Relaxed crystal structures

HfTi4Te10 (P-3m1), relaxed in r2SCAN+rVV10:
{"group": "P-3m1", "cell": {"a": 3.824, "c": 33.09}, "sites": [["Hf", "1a", 0, 0, 0], ["Ti", "2c", 0, 0, 0.2032], ["Ti", "2c", 0, 0, 0.4011], ["Te", "2d", "1/3", "2/3", 0.0548], ["Te", "2d", "1/3", "2/3", 0.254], ["Te", "2d", "1/3", "2/3", 0.4519], ["Te", "2d", "1/3", "2/3", 0.6496], ["Te", "2d", "1/3", "2/3", 0.8475]]}

HfTi4Te10 (C2/m), relaxed in r2SCAN+rVV10:
{"group": "C2/m", "cell": {"a": 33.081, "b": 3.822, "c": 6.643, "beta": 90}, "sites": [["Hf", "2a", 0, 0, 0], ["Ti", "4i", 0.2008, 0, -0.001], ["Ti", "4i", 0.3981, 0, 0.0021], ["Te", "4i", 0.0695, 0, 0.2556], ["Te", "4i", 0.2665, 0, 0.2556], ["Te", "4i", 0.4644, 0, 0.2654], ["Te", "4i", 0.6678, 0, 0.2527], ["Te", "4i", 0.8653, 0, 0.2558]]}

HgNb6Te8 (P-3), relaxed in r2SCAN+rVV10:
{"group": "P-3", "cell": {"a": 10.783, "c": 3.628}, "sites": [["Hg", "1a", 0, 0, 0], ["Nb", "6g", 0.1012, 0.4882, 0.2497], ["Te", "2d", "1/3", "2/3", 0.75], ["Te", "6g", 0.0661, 0.7276, 0.2512]]}
